Relaxed structures from a DFT study of an interstitial N2 molecule in amorphous In-Ga-Zn oxide (In:Ga:Zn = 1:1:4)

They can include metastable forms and reference structures, such as a clean host or a free molecule. Learned potentials proposed many of the starting structures, and made any amorphous part.

A periodic cell (Ga12In12N2O84Zn48), relaxed in r2SCAN:
158
Lattice="12.551 0 0 0 12.551 0 0 0 12.551" pbc="T T T"
O 0.571 8.774 0.147
O 6.941 9.246 0.083
O 0.675 4.537 0.337
O 10.485 6.151 0.453
In 0.151 6.637 0.461
O 8.674 11.901 0.546
In 6.996 5.943 0.638
Zn 1.803 10.238 0.61
O 10.337 2.847 0.732
O 5.595 11.934 0.687
Zn 3.77 0.044 0.792
Zn 2.096 3.293 0.835
Zn 3.974 5.696 0.806
O 0.092 11.417 0.791
O 5.552 2.375 0.926
Zn 9.292 1.234 1.072
O 2.733 1.592 1.484
O 7.985 4.335 1.486
O 10.026 9.67 1.497
Zn 1.105 0.41 1.567
Zn 9.942 4.569 1.592
Zn 9.954 7.725 1.66
Zn 11.992 9.736 1.711
O 5.383 6.411 1.9
O 8.098 7.262 1.944
O 2.665 11.355 1.909
Ga 6.958 2.936 2.043
O 3.211 4.369 1.968
Zn 6.899 8.846 2.115
O 11.935 7.643 2.218
N 3.039 8.362 2.216
Ga 9.132 11.105 2.187
N 2.385 7.484 2.271
O 7.797 1.325 2.406
Zn 6.456 12.371 2.412
In 4.193 2.503 2.714
O 10.046 12.533 2.879
O 7.481 10.677 2.962
O 4.901 0.533 3.29
O 0.857 0.568 3.522
O 5.906 3.419 3.491
Zn 2.431 4.992 3.55
O 10.211 5.102 3.492
Zn 8.483 6.23 3.623
Ga 5.437 6.575 3.741
O 5.748 8.427 3.653
O 0.033 10.475 3.674
In 2.054 11.16 3.847
Zn 11.687 12.335 3.842
In 11.639 6.762 4.048
Zn 8.905 0.874 4.263
O 9.733 7.583 4.303
O 2.966 3.129 4.379
O 0.947 5.799 4.472
O 6.92 5.936 4.64
O 3.803 6.12 4.603
Zn 4.5 9.303 4.69
Zn 1.864 1.629 4.797
O 2.646 9.332 4.789
Zn 9.799 3.845 4.959
Zn 7.167 10.571 4.952
Ga 4.753 0.153 5.059
O 8.466 2.502 5.135
Zn 6.548 2.803 5.194
O 11.675 3.246 5.349
O 2.92 12.463 5.297
Zn 2.15 7.521 5.363
Ga 12.214 9.876 5.406
O 10.388 10.127 5.425
O 5.279 10.949 5.399
O 10.9 0.429 5.543
O 0.009 8.072 5.535
Zn 3.896 4.366 5.647
O 8.19 12.096 5.59
Ga 9.338 8.656 5.694
O 5.696 1.294 6.093
In 0.426 4.598 6.111
O 7.582 9.039 6.087
Ga 11.819 1.714 6.392
Zn 7.154 5.344 6.449
Zn 9.858 11.647 6.521
O 1.093 1.456 6.645
O 5.599 4.086 6.563
O 9.042 4.606 6.718
O 0.442 10.916 6.741
O 2.281 4.152 6.849
Zn 7.242 0.516 6.985
Zn 1.913 12.166 7.01
O 2.113 7.258 7.315
O 9.797 7.93 7.285
Zn 4.715 10.671 7.303
O 5.016 8.75 7.376
O 11.95 5.772 7.503
Zn 9.929 6.072 7.522
Zn 0.161 7.666 7.478
Ga 6.788 8.23 7.58
Zn 9.28 3.006 7.869
O 11.152 2.316 8.005
O 7.149 6.481 8.025
Zn 2.035 2.584 8.094
O 6.125 11.848 8.095
Zn 2.273 5.578 8.244
Ga 4.896 3.839 8.271
O 3.331 11.719 8.284
O 8.347 1.304 8.387
O 10.196 11.067 8.363
O 3.906 2.314 8.489
Zn 3.718 7.867 8.512
Zn 12.225 10.825 8.527
O 4.124 5.495 8.721
O 11.962 8.835 8.795
Zn 4.729 0.608 8.897
In 9.799 9.02 9.026
O 7.498 9.122 9.122
O 1.118 1.57 9.508
O 1.235 4.535 9.457
O 9.978 6.301 9.539
Ga 6.707 10.803 9.471
Zn 9.397 12.527 9.477
Zn 8.038 5.524 9.562
Ga 11.862 1.898 9.653
O 8.79 3.754 9.668
O 6.059 3.908 9.717
In 11.819 5.254 9.652
Zn 7.38 2.331 9.828
O 2.463 8.769 9.775
In 2.998 10.833 10.241
Zn 5.277 5.776 10.277
O 5.024 7.664 10.331
O 0.663 10.946 10.256
O 5.189 10.687 10.441
O 10.97 0.52 10.472
O 5.764 1.254 10.493
O 8.029 11.52 10.526
In 0.472 8.767 10.592
O 11.418 3.415 10.659
O 12.52 6.744 10.92
Zn 6.784 8.225 10.909
Ga 2.031 1.516 11.114
O 9.832 8.921 11.086
Zn 1.943 4.928 11.177
O 7.751 6.536 11.294
O 3.058 0.054 11.427
Zn 9.562 3.102 11.356
Zn 9.758 6.976 11.402
Zn 3.397 7.956 11.388
In 5.083 2.995 11.545
O 2.949 3.119 11.497
Zn 12.241 12.113 11.596
O 8.139 1.909 11.797
In 6.978 0.218 11.931
O 5.34 5.032 12.083
Zn 8.786 10.175 12.09
O 2.591 6.423 12.207
O 3.382 9.738 12.178
O 0.581 1.405 12.313
Zn 5.251 10.194 12.358
Zn 12.077 3.026 12.531

A periodic cell (Ga12In12N2O84Zn48), relaxed in HSE06:
158
Lattice="12.551 0 0 0 12.551 0 0 0 12.551" pbc="T T T"
O 0.558 8.775 0.147
O 6.919 9.238 0.076
O 0.669 4.553 0.347
O 10.475 6.161 0.451
In 0.127 6.642 0.46
O 8.665 11.894 0.544
In 6.998 5.938 0.642
Zn 1.795 10.254 0.587
O 10.336 2.859 0.727
O 5.595 11.944 0.668
Zn 3.765 0.045 0.784
Zn 2.096 3.296 0.834
Zn 3.982 5.685 0.815
O 0.094 11.424 0.783
O 5.546 2.386 0.922
Zn 9.28 1.242 1.058
O 2.739 1.596 1.483
O 7.976 4.325 1.463
O 10.017 9.672 1.507
Zn 1.11 0.415 1.563
Zn 9.932 4.574 1.599
Zn 9.949 7.727 1.657
Zn 11.98 9.742 1.694
O 5.399 6.396 1.904
O 2.661 11.351 1.906
Ga 6.952 2.934 2.036
O 3.201 4.367 1.972
O 8.098 7.256 1.951
Zn 6.896 8.837 2.12
O 11.93 7.631 2.216
N 3.102 8.358 2.175
Ga 9.123 11.11 2.181
N 2.399 7.534 2.29
O 7.791 1.326 2.39
Zn 6.451 12.373 2.395
In 4.19 2.507 2.708
O 10.039 12.528 2.882
O 7.48 10.679 2.961
O 4.902 0.539 3.28
O 0.853 0.565 3.512
O 5.9 3.41 3.479
O 10.211 5.107 3.494
Zn 2.431 4.987 3.562
Zn 8.484 6.244 3.639
O 5.735 8.414 3.648
Ga 5.439 6.565 3.743
O 0.033 10.478 3.684
In 2.045 11.158 3.829
Zn 11.683 12.338 3.842
In 11.642 6.76 4.038
Zn 8.899 0.873 4.26
O 9.75 7.561 4.348
O 2.971 3.12 4.377
O 0.924 5.784 4.47
O 6.917 5.934 4.646
O 3.805 6.108 4.602
Zn 4.509 9.315 4.687
Zn 1.867 1.619 4.786
O 2.651 9.339 4.763
Ga 4.754 0.15 5.042
Zn 9.81 3.848 4.971
Zn 7.179 10.574 4.958
O 8.469 2.511 5.106
Zn 6.55 2.798 5.179
O 2.922 12.446 5.273
O 11.688 3.251 5.368
Zn 2.145 7.541 5.37
Ga 12.224 9.868 5.407
O 5.287 10.953 5.396
O 0.014 8.066 5.533
O 10.402 10.108 5.452
O 10.924 0.427 5.551
O 8.202 12.096 5.598
Zn 3.898 4.358 5.65
Ga 9.349 8.646 5.721
O 5.704 1.283 6.066
In 0.42 4.613 6.116
O 7.591 9.033 6.086
Ga 11.831 1.715 6.396
Zn 7.153 5.341 6.459
Zn 9.875 11.647 6.515
O 1.101 1.436 6.636
O 5.601 4.075 6.57
O 9.049 4.607 6.729
O 0.452 10.891 6.748
O 2.262 4.143 6.845
Zn 7.238 0.514 6.983
Zn 1.923 12.14 6.986
O 2.12 7.258 7.318
O 9.771 7.933 7.325
Zn 4.728 10.679 7.304
O 5.027 8.758 7.384
O 11.959 5.774 7.513
Zn 9.941 6.071 7.54
Zn 0.169 7.668 7.483
Ga 6.796 8.233 7.582
Zn 9.289 3.008 7.89
O 11.157 2.304 8.004
O 7.15 6.486 8.029
Zn 2.056 2.552 8.066
O 6.125 11.855 8.102
Zn 2.285 5.566 8.235
Ga 4.904 3.829 8.276
O 3.327 11.708 8.284
O 8.342 1.304 8.388
O 10.197 11.073 8.37
O 3.92 2.302 8.474
Zn 3.723 7.879 8.513
Zn 12.226 10.808 8.529
O 4.128 5.476 8.72
O 11.958 8.826 8.812
Zn 4.722 0.596 8.924
In 9.798 9.051 9.033
O 7.492 9.134 9.12
O 1.122 1.599 9.513
O 1.236 4.58 9.479
Ga 6.702 10.806 9.472
Zn 9.399 12.534 9.485
Zn 8.039 5.518 9.569
O 9.985 6.255 9.554
Ga 11.867 1.911 9.653
O 8.774 3.743 9.679
O 6.049 3.895 9.729
In 11.835 5.267 9.667
Zn 7.376 2.324 9.832
O 2.455 8.775 9.775
In 2.989 10.834 10.234
Zn 5.254 5.77 10.285
O 5.014 7.659 10.327
O 0.666 10.936 10.26
O 5.176 10.692 10.423
O 10.981 0.531 10.465
O 5.76 1.26 10.514
O 8.017 11.526 10.526
O 11.418 3.425 10.648
In 0.479 8.766 10.596
O 12.502 6.763 10.935
Zn 6.778 8.212 10.899
Ga 2.033 1.53 11.114
O 9.798 8.919 11.075
Zn 1.945 4.94 11.199
O 7.739 6.529 11.302
O 3.041 0.055 11.414
Zn 9.559 3.11 11.358
Zn 9.749 6.975 11.389
Zn 3.393 7.966 11.386
O 2.956 3.122 11.501
In 5.082 3.001 11.551
Zn 12.253 12.123 11.587
O 8.156 1.884 11.793
In 6.98 0.22 11.927
O 5.345 5.029 12.086
Zn 8.752 10.168 12.091
O 2.606 6.433 12.217
O 3.372 9.755 12.159
O 0.59 1.428 12.316
Zn 5.244 10.21 12.339
Zn 12.072 3.043 12.519
